Relaxed structures: Pm-3m TiRe(100) on P63cm YInO3(10-10)

8 cells of TiRe(100) on 1 of YInO3(10-10), with [010] along [1-210]; the film is strained by +1.3% and −1.0% in the plane and +0.0% along its normal. The learned potential PET-MAD placed the film on the substrate, for up to three pairs of terminations. DFT then relaxed up to 6 Å on each side of the interface, with the rest of the substrate held and the rest of the film rigid, and the same atoms of each slab alone.

The interface (24 In, 72 O, 32 Re, 32 Ti and 24 Y atoms), relaxed in r2SCAN+rVV10:
184
Lattice="6.2753 0 0 0 12.2627 0 0 0 46.08" pbc="T T F"
O 5.228 4.878 6.593
O 1.048 11.01 6.592
O 2.921 3.334 6.666
O 3.358 9.468 6.663
In 4.972 2.863 6.812
In 1.307 8.996 6.812
O 4.954 0.848 6.854
Y 3.131 5.629 6.907
O 1.327 6.981 6.852
Y 3.145 11.763 6.908
O 2.01 0.744 8.348
O 4.266 6.876 8.346
In 2.024 2.843 8.466
O 6.24 3.187 8.527
Y 6.27 5.746 8.454
In 4.252 8.974 8.464
O 0.037 9.319 8.528
Y 0.005 11.876 8.455
O 2.148 4.976 8.729
O 4.128 11.107 8.729
O 5.41 0.811 10.33
O 3.102 2.491 10.295
In 5.206 2.884 10.339
O 5.061 4.984 10.309
O 0.866 6.943 10.329
O 3.176 8.622 10.294
In 1.071 9.016 10.339
O 1.215 11.115 10.31
Y 3.141 0.08 10.361
Y 3.135 6.211 10.361
O 2.179 4.981 11.984
O 4.097 11.112 11.984
In 2.092 2.879 12.135
O 0 3.226 12.135
Y 0 5.758 12.135
In 4.184 9.011 12.135
O 0 9.357 12.135
Y 0 11.889 12.135
O 2 0.8 12.294
O 4.275 6.931 12.294
O 5.138 0.8 13.787
O 1.138 6.931 13.787
In 5.229 2.879 13.946
O 3.138 3.226 13.946
Y 3.138 5.758 13.946
In 1.046 9.011 13.946
O 3.138 9.357 13.946
Y 3.138 11.889 13.946
O 5.316 4.981 14.097
O 0.959 11.112 14.097
Y 0 0.061 15.758
O 2.275 0.8 15.758
O 0 2.484 15.758
In 2.092 2.879 15.758
O 1.918 4.981 15.758
Y 0 6.193 15.758
O 4 6.931 15.758
O 0 8.615 15.758
In 4.183 9.011 15.758
O 4.357 11.112 15.758
O 5.316 4.981 17.419
O 0.959 11.112 17.419
In 5.229 2.879 17.569
O 3.138 3.226 17.569
Y 3.138 5.758 17.569
In 1.046 9.011 17.569
O 3.138 9.357 17.569
Y 3.138 11.889 17.569
O 5.138 0.8 17.728
O 1.138 6.931 17.728
O 2 0.8 19.222
O 4.275 6.931 19.222
In 2.092 2.879 19.381
O 0 3.226 19.381
Y 0 5.758 19.381
In 4.184 9.011 19.381
O 0 9.357 19.381
Y 0 11.889 19.381
O 2.179 4.981 19.531
O 4.097 11.112 19.531
Y 3.138 0.061 21.192
O 5.413 0.8 21.192
O 3.138 2.484 21.192
In 5.23 2.879 21.192
O 5.056 4.981 21.192
Y 3.138 6.193 21.192
O 0.862 6.931 21.192
O 3.138 8.615 21.192
In 1.046 9.011 21.192
O 1.22 11.112 21.192
O 2.212 4.968 22.857
Y 0.029 5.733 22.948
O 4.065 11.1 22.856
Y 6.248 11.864 22.948
In 2.094 2.859 23.037
O 0.001 3.236 23.006
In 4.184 8.99 23.036
O 0.001 9.367 23.007
O 2.009 0.774 23.194
O 4.269 6.906 23.192
O 5.023 0.809 24.515
O 1.257 6.942 24.513
Y 3.185 5.692 24.744
Y 3.095 11.824 24.746
O 3.237 3.353 24.776
O 3.046 9.486 24.778
In 5.332 2.909 24.973
O 5.385 5.061 24.953
In 0.95 9.04 24.972
O 0.895 11.19 24.952
Y 6.095 0.224 26.382
Y 0.189 6.356 26.382
In 1.958 2.917 26.453
In 4.32 9.046 26.456
O 1.857 5.061 26.863
O 4.429 11.189 26.865
O 4.931 2.101 27.013
O 1.356 8.233 27.011
O 1.723 0.043 27.463
O 4.566 6.173 27.469
Ti 4.723 1.857 28.84
Ti 1.665 4.792 28.848
Ti 1.568 7.989 28.838
Ti 4.628 10.923 28.849
Ti 1.611 1.518 28.877
Ti 4.705 4.901 28.893
Ti 4.681 7.649 28.879
Ti 1.589 11.034 28.89
Re 6.245 0.176 30.329
Re 0.037 3.261 30.311
Re 3.132 3.252 30.322
Re 0.05 6.308 30.329
Re 3.162 9.383 30.321
Re 6.258 9.393 30.311
Re 3.151 0.183 30.392
Re 3.143 6.315 30.393
Ti 1.562 1.719 31.917
Ti 4.721 1.74 31.913
Ti 1.582 4.77 31.91
Ti 4.731 4.767 31.926
Ti 1.575 7.872 31.913
Ti 4.734 7.851 31.918
Ti 1.565 10.899 31.925
Ti 4.714 10.901 31.909
Re 0.005 0.19 33.463
Re 3.144 0.189 33.468
Re 0.011 3.252 33.47
Re 3.15 3.254 33.467
Re 0.017 6.321 33.463
Re 3.152 6.321 33.468
Re 0.01 9.384 33.47
Re 3.147 9.385 33.467
Ti 1.579 1.723 34.992
Ti 4.717 1.723 34.992
Ti 1.579 4.789 34.992
Ti 4.717 4.789 34.992
Ti 1.579 7.854 34.992
Ti 4.717 7.854 34.992
Ti 1.579 10.92 34.992
Ti 4.717 10.92 34.992
Re 0.011 0.19 36.544
Re 3.149 0.19 36.544
Re 0.011 3.256 36.544
Re 3.149 3.256 36.544
Re 0.011 6.322 36.544
Re 3.149 6.322 36.544
Re 0.011 9.387 36.544
Re 3.149 9.387 36.544
Ti 1.582 1.724 38.083
Ti 4.72 1.724 38.083
Ti 1.582 4.789 38.083
Ti 4.72 4.789 38.083
Ti 1.582 7.855 38.083
Ti 4.72 7.855 38.083
Ti 1.582 10.921 38.083
Ti 4.72 10.921 38.083
Re 0.016 0.193 39.451
Re 3.154 0.193 39.451
Re 0.016 3.258 39.451
Re 3.154 3.258 39.451
Re 0.016 6.324 39.451
Re 3.154 6.324 39.451
Re 0.016 9.39 39.451
Re 3.154 9.39 39.451

The strained slab of Pm-3m TiRe(100) alone (32 Re and 32 Ti atoms), relaxed in r2SCAN+rVV10:
64
Lattice="6.2753 0 0 0 12.2627 0 0 0 24" pbc="T T F"
Ti 1.586 1.74 6.755
Ti 4.723 1.739 6.755
Ti 1.586 4.805 6.755
Ti 4.724 4.806 6.755
Ti 1.586 7.871 6.755
Ti 4.723 7.871 6.755
Ti 1.585 10.937 6.755
Ti 4.723 10.937 6.755
Re 0.015 0.206 8.114
Re 3.153 0.206 8.114
Re 0.015 3.272 8.114
Re 3.153 3.272 8.114
Re 0.015 6.338 8.114
Re 3.153 6.338 8.114
Re 0.015 9.403 8.114
Re 3.153 9.403 8.114
Ti 1.584 1.739 9.745
Ti 4.721 1.739 9.745
Ti 1.584 4.805 9.745
Ti 4.721 4.805 9.745
Ti 1.583 7.87 9.745
Ti 4.721 7.87 9.745
Ti 1.583 10.936 9.745
Ti 4.721 10.936 9.745
Re 0.015 0.206 11.277
Re 3.152 0.206 11.277
Re 0.015 3.271 11.277
Re 3.153 3.271 11.277
Re 0.015 6.337 11.277
Re 3.152 6.337 11.277
Re 0.015 9.403 11.277
Re 3.152 9.403 11.277
Ti 1.584 1.738 12.806
Ti 4.722 1.738 12.806
Ti 1.584 4.803 12.806
Ti 4.722 4.803 12.806
Ti 1.584 7.869 12.806
Ti 4.722 7.869 12.806
Ti 1.584 10.935 12.806
Ti 4.722 10.935 12.806
Re 0.015 0.205 14.358
Re 3.153 0.205 14.358
Re 0.015 3.271 14.358
Re 3.153 3.271 14.358
Re 0.015 6.337 14.358
Re 3.153 6.337 14.358
Re 0.015 9.402 14.358
Re 3.153 9.402 14.358
Ti 1.587 1.739 15.897
Ti 4.724 1.739 15.897
Ti 1.587 4.804 15.897
Ti 4.724 4.804 15.897
Ti 1.587 7.87 15.897
Ti 4.724 7.87 15.897
Ti 1.587 10.936 15.897
Ti 4.724 10.936 15.897
Re 0.02 0.208 17.265
Re 3.158 0.208 17.265
Re 0.02 3.273 17.265
Re 3.158 3.273 17.265
Re 0.02 6.339 17.265
Re 3.158 6.339 17.265
Re 0.02 9.405 17.265
Re 3.158 9.405 17.265

The interface (24 In, 72 O, 32 Re, 32 Ti and 24 Y atoms), relaxed in r2SCAN+rVV10:
184
Lattice="6.2753 0 0 0 12.2627 0 0 0 46.08" pbc="T T F"
O 6.052 2.427 6.714
O 1.762 4.937 6.694
O 0.228 8.56 6.711
O 4.513 11.066 6.693
O 2.142 0.913 6.855
In 1.819 2.919 6.861
O 4.137 7.045 6.854
In 4.459 9.051 6.86
Y 6.236 0.172 6.963
Y 0.041 6.306 6.965
O 5.317 5.012 8.413
O 0.959 11.144 8.413
In 5.152 2.899 8.519
Y 3.147 5.759 8.488
In 1.123 9.031 8.518
Y 3.128 11.89 8.49
O 3.095 3.286 8.561
O 3.182 9.418 8.561
O 5.113 0.788 8.759
O 1.164 6.92 8.76
O 2.005 0.805 10.207
O 4.271 6.937 10.207
O 6.238 3.218 10.339
O 0.038 9.351 10.339
In 2.071 2.882 10.378
Y 6.274 5.733 10.408
In 4.205 9.013 10.377
Y 0.001 11.864 10.408
O 2.175 4.975 10.527
O 4.102 11.105 10.528
Y 3.138 0.061 12.181
O 5.413 0.8 12.181
O 3.138 2.484 12.181
In 5.23 2.879 12.181
O 5.056 4.981 12.181
Y 3.138 6.193 12.181
O 0.862 6.931 12.181
O 3.138 8.615 12.181
In 1.046 9.011 12.181
O 1.22 11.112 12.181
O 2.179 4.981 13.842
O 4.097 11.112 13.842
In 2.092 2.879 13.992
O 0 3.226 13.992
Y 0 5.758 13.992
In 4.184 9.011 13.992
O 0 9.357 13.992
Y 0 11.889 13.992
O 2 0.8 14.151
O 4.275 6.931 14.151
O 5.138 0.8 15.645
O 1.138 6.931 15.645
In 5.229 2.879 15.804
O 3.138 3.226 15.804
Y 3.138 5.758 15.804
In 1.046 9.011 15.804
O 3.138 9.357 15.804
Y 3.138 11.889 15.804
O 5.316 4.981 15.954
O 0.959 11.112 15.954
Y 0 0.061 17.615
O 2.275 0.8 17.615
O 0 2.484 17.615
In 2.092 2.879 17.615
O 1.918 4.981 17.615
Y 0 6.193 17.615
O 4 6.931 17.615
O 0 8.615 17.615
In 4.183 9.011 17.615
O 4.357 11.112 17.615
O 5.316 4.981 19.276
O 0.959 11.112 19.276
In 5.229 2.879 19.427
O 3.138 3.226 19.427
Y 3.138 5.758 19.427
In 1.046 9.011 19.427
O 3.138 9.357 19.427
Y 3.138 11.889 19.427
O 5.138 0.8 19.586
O 1.138 6.931 19.586
O 2 0.8 21.079
O 4.275 6.931 21.079
In 2.092 2.879 21.238
O 0 3.226 21.238
Y 0 5.758 21.238
In 4.184 9.011 21.238
O 0 9.357 21.238
Y 0 11.889 21.238
O 2.179 4.981 21.389
O 4.097 11.112 21.389
Y 3.104 0.076 22.967
Y 3.183 6.246 22.992
O 1.212 11.111 22.975
O 5.398 0.779 23.052
O 3.125 2.456 23.073
In 5.229 2.884 23.107
O 5.083 5 23.059
O 0.898 6.909 23.09
O 3.178 8.654 23.125
In 1.071 9.002 23.062
O 2.299 5.022 24.637
O 4.114 11.089 24.637
O 0.161 3.3 24.743
Y 6.242 11.888 24.706
Y 0.129 5.594 24.788
O 4.413 6.941 24.917
O 0.065 9.441 24.86
O 1.914 0.612 24.961
In 2.161 2.812 25.062
In 4.187 9.007 25.083
Y 3.41 5.617 26.375
Y 3.215 11.937 26.402
O 5.286 0.552 26.693
In 0.742 8.809 26.836
O 2.757 9.811 26.796
O 2.026 7.107 26.995
In 4.174 2.567 27.072
O 5.586 5.825 27.127
O 1.512 4.236 27.298
Ti 6.091 4.277 28.241
O 1.232 11.808 28.176
Ti 5.765 0.77 28.618
Ti 5.542 6.97 28.754
Ti 2.528 10.133 28.83
Ti 2.45 3.987 28.919
Ti 2.376 7.071 28.901
Ti 5.619 10.04 28.927
Ti 2.432 0.958 29.014
Re 4.187 2.459 30.163
Re 4.09 11.668 30.248
Re 0.913 2.459 30.281
Re 0.895 5.536 30.315
Re 4.054 5.533 30.254
Re 0.913 8.605 30.292
Re 4.061 8.593 30.287
Re 0.947 11.64 30.397
Ti 5.644 0.935 31.841
Ti 5.638 3.993 31.801
Ti 2.528 0.939 31.9
Ti 2.541 3.99 31.867
Ti 2.493 7.076 31.889
Ti 5.61 7.059 31.865
Ti 2.512 10.132 31.897
Ti 5.644 10.135 31.893
Re 0.944 2.479 33.398
Re 4.093 2.476 33.39
Re 0.935 5.53 33.409
Re 4.083 5.531 33.406
Re 0.934 8.599 33.419
Re 4.076 8.603 33.427
Re 0.941 11.674 33.432
Re 4.082 11.674 33.416
Ti 2.513 0.939 34.942
Ti 5.65 0.939 34.942
Ti 2.513 4.005 34.942
Ti 5.65 4.005 34.942
Ti 2.513 7.071 34.942
Ti 5.65 7.071 34.942
Ti 2.513 10.136 34.942
Ti 5.65 10.136 34.942
Re 0.944 2.472 36.493
Re 4.082 2.472 36.493
Re 0.944 5.538 36.493
Re 4.082 5.538 36.493
Re 0.944 8.604 36.493
Re 4.082 8.604 36.493
Re 0.944 11.669 36.493
Re 4.082 11.669 36.493
Ti 2.515 0.94 38.033
Ti 5.653 0.94 38.033
Ti 2.515 4.006 38.033
Ti 5.653 4.006 38.033
Ti 2.515 7.072 38.033
Ti 5.653 7.072 38.033
Ti 2.515 10.137 38.033
Ti 5.653 10.137 38.033
Re 0.949 2.475 39.4
Re 4.087 2.475 39.4
Re 0.949 5.54 39.4
Re 4.087 5.54 39.4
Re 0.949 8.606 39.4
Re 4.087 8.606 39.4
Re 0.949 11.672 39.4
Re 4.087 11.672 39.4

The interface (24 In, 72 O, 32 Re, 32 Ti and 24 Y atoms), relaxed in r2SCAN+rVV10:
184
Lattice="6.2753 0 0 0 12.2627 0 0 0 46.08" pbc="T T F"
O 6.052 2.427 6.722
O 1.762 4.937 6.702
O 0.228 8.56 6.718
O 4.513 11.066 6.701
O 2.142 0.913 6.863
In 1.819 2.919 6.869
O 4.137 7.045 6.862
In 4.459 9.051 6.868
Y 6.236 0.172 6.971
Y 0.041 6.306 6.972
O 5.317 5.012 8.421
O 0.959 11.144 8.421
In 5.152 2.899 8.527
Y 3.147 5.759 8.496
In 1.123 9.031 8.526
Y 3.128 11.89 8.498
O 3.095 3.286 8.569
O 3.182 9.418 8.569
O 5.113 0.788 8.767
O 1.164 6.92 8.768
O 2.005 0.805 10.215
O 4.271 6.937 10.214
O 6.238 3.218 10.347
O 0.038 9.351 10.347
In 2.071 2.882 10.386
Y 6.274 5.733 10.416
In 4.205 9.013 10.385
Y 0.001 11.864 10.416
O 2.175 4.975 10.534
O 4.102 11.105 10.535
Y 3.138 0.061 12.189
O 5.413 0.8 12.189
O 3.138 2.484 12.189
In 5.23 2.879 12.189
O 5.056 4.981 12.189
Y 3.138 6.193 12.189
O 0.862 6.931 12.189
O 3.138 8.615 12.189
In 1.046 9.011 12.189
O 1.22 11.112 12.189
O 2.179 4.981 13.849
O 4.097 11.112 13.849
In 2.092 2.879 14
O 0 3.226 14
Y 0 5.758 14
In 4.184 9.011 14
O 0 9.357 14
Y 0 11.889 14
O 2 0.8 14.159
O 4.275 6.931 14.159
O 5.138 0.8 15.653
O 1.138 6.931 15.653
In 5.229 2.879 15.812
O 3.138 3.226 15.812
Y 3.138 5.758 15.812
In 1.046 9.011 15.812
O 3.138 9.357 15.812
Y 3.138 11.889 15.812
O 5.316 4.981 15.962
O 0.959 11.112 15.962
Y 0 0.061 17.623
O 2.275 0.8 17.623
O 0 2.484 17.623
In 2.092 2.879 17.623
O 1.918 4.981 17.623
Y 0 6.193 17.623
O 4 6.931 17.623
O 0 8.615 17.623
In 4.183 9.011 17.623
O 4.357 11.112 17.623
O 5.316 4.981 19.284
O 0.959 11.112 19.284
In 5.229 2.879 19.435
O 3.138 3.226 19.435
Y 3.138 5.758 19.435
In 1.046 9.011 19.435
O 3.138 9.357 19.435
Y 3.138 11.889 19.435
O 5.138 0.8 19.594
O 1.138 6.931 19.594
O 2 0.8 21.087
O 4.275 6.931 21.087
In 2.092 2.879 21.246
O 0 3.226 21.246
Y 0 5.758 21.246
In 4.184 9.011 21.246
O 0 9.357 21.246
Y 0 11.889 21.246
O 2.179 4.981 21.397
O 4.097 11.112 21.397
Y 3.128 0.086 22.986
Y 3.147 6.217 22.986
O 5.438 0.791 23.098
O 3.162 2.485 23.062
In 5.264 2.876 23.112
O 5.063 4.976 23.064
O 0.836 6.922 23.098
O 3.113 8.616 23.062
In 1.011 9.008 23.112
O 1.212 11.108 23.064
O 2.166 4.962 24.574
O 4.108 11.093 24.574
O 1.96 0.794 24.946
In 2.175 2.884 24.929
O 0.021 3.281 24.929
Y 0.018 5.711 24.855
O 4.314 6.925 24.946
In 4.099 9.015 24.929
O 6.253 9.412 24.929
Y 6.256 11.842 24.855
Y 3.111 5.747 26.419
Y 3.162 11.878 26.419
O 5.051 0.691 26.532
O 1.222 6.822 26.532
O 3.166 3.494 26.759
O 3.106 9.625 26.758
In 6.135 2.481 26.954
In 0.137 8.613 26.954
O 5.117 5.367 27.28
O 1.156 11.498 27.28
Re 2.003 3.181 28.482
Re 4.269 9.312 28.481
Re 4.507 3.883 28.578
Re 1.766 10.014 28.577
Re 1.409 0.738 28.712
Re 4.742 0.717 28.733
Re 1.53 6.849 28.733
Re 4.863 6.869 28.713
Ti 6.177 2.214 30.171
Ti 0.109 5.207 30.151
Ti 3.114 5.24 30.17
Ti 0.094 8.345 30.171
Ti 6.163 11.338 30.151
Ti 3.157 11.371 30.17
Ti 3.178 2.104 30.33
Ti 3.094 8.236 30.33
Re 1.527 0.609 31.725
Re 1.573 3.671 31.705
Re 4.708 3.728 31.719
Re 4.744 6.74 31.725
Re 4.699 9.802 31.705
Re 1.563 9.86 31.719
Re 4.712 0.6 31.766
Re 1.559 6.731 31.766
Ti 3.131 2.153 33.302
Ti 6.271 2.161 33.274
Ti 0.003 5.213 33.279
Ti 3.144 5.211 33.281
Ti 0 8.292 33.274
Ti 3.141 8.284 33.302
Ti 3.127 11.342 33.281
Ti 6.268 11.344 33.279
Re 1.567 0.619 34.828
Re 4.705 0.619 34.828
Re 1.567 3.684 34.828
Re 4.705 3.684 34.828
Re 1.567 6.75 34.828
Re 4.705 6.75 34.828
Re 1.567 9.816 34.828
Re 4.705 9.816 34.828
Ti 0 2.155 36.352
Ti 3.137 2.155 36.352
Ti 0 5.221 36.352
Ti 3.137 5.221 36.352
Ti 0 8.287 36.352
Ti 3.137 8.287 36.352
Ti 0 11.352 36.352
Ti 3.137 11.352 36.352
Re 1.567 0.619 37.993
Re 4.704 0.619 37.993
Re 1.567 3.684 37.993
Re 4.704 3.684 37.993
Re 1.567 6.75 37.993
Re 4.704 6.75 37.993
Re 1.567 9.816 37.993
Re 4.704 9.816 37.993
Ti 0 2.153 39.354
Ti 3.138 2.153 39.354
Ti 0 5.219 39.354
Ti 3.138 5.219 39.354
Ti 0 8.285 39.354
Ti 3.138 8.285 39.354
Ti 0 11.35 39.354
Ti 3.138 11.35 39.354

The strained slab of Pm-3m TiRe(100) alone (32 Re and 32 Ti atoms), relaxed in r2SCAN+rVV10:
64
Lattice="6.2753 0 0 0 12.2627 0 0 0 24" pbc="T T F"
Re 1.882 0.823 6.7
Re 4.386 0.825 6.7
Re 1.882 3.472 6.7
Re 4.385 3.475 6.7
Re 1.248 6.957 6.7
Re 5.02 6.954 6.7
Re 1.247 9.606 6.7
Re 5.019 9.604 6.7
Ti 6.272 5.174 8.143
Ti 3.134 5.254 8.143
Ti 3.135 11.305 8.143
Ti 6.272 11.385 8.143
Ti 6.271 2.148 8.169
Ti 3.134 8.28 8.169
Ti 3.134 2.148 8.42
Ti 6.271 8.28 8.42
Re 1.556 0.594 9.718
Re 4.712 0.594 9.718
Re 1.556 3.703 9.718
Re 4.712 3.703 9.718
Re 1.574 6.725 9.717
Re 4.694 6.725 9.718
Re 1.574 9.834 9.717
Re 4.693 9.834 9.718
Ti 3.134 2.148 11.321
Ti 6.271 2.148 11.279
Ti 3.134 5.22 11.273
Ti 6.271 5.208 11.273
Ti 3.134 8.28 11.279
Ti 6.271 8.28 11.321
Ti 3.134 11.34 11.273
Ti 6.271 11.351 11.273
Re 1.565 0.616 12.825
Re 4.703 0.616 12.825
Re 1.565 3.682 12.825
Re 4.703 3.682 12.825
Re 1.565 6.748 12.825
Re 4.703 6.748 12.825
Re 1.565 9.814 12.825
Re 4.703 9.814 12.825
Ti 3.135 2.153 14.349
Ti 6.273 2.153 14.349
Ti 3.135 5.219 14.349
Ti 6.273 5.219 14.349
Ti 3.135 8.285 14.349
Ti 6.273 8.285 14.349
Ti 3.135 11.35 14.349
Ti 6.273 11.35 14.349
Re 1.565 0.616 15.989
Re 4.703 0.616 15.989
Re 1.565 3.682 15.989
Re 4.703 3.682 15.989
Re 1.565 6.748 15.989
Re 4.703 6.748 15.989
Re 1.565 9.813 15.989
Re 4.703 9.813 15.989
Ti 3.136 2.151 17.35
Ti 6.274 2.151 17.35
Ti 3.136 5.217 17.35
Ti 6.274 5.217 17.35
Ti 3.136 8.282 17.35
Ti 6.274 8.282 17.35
Ti 3.136 11.348 17.35
Ti 6.274 11.348 17.35
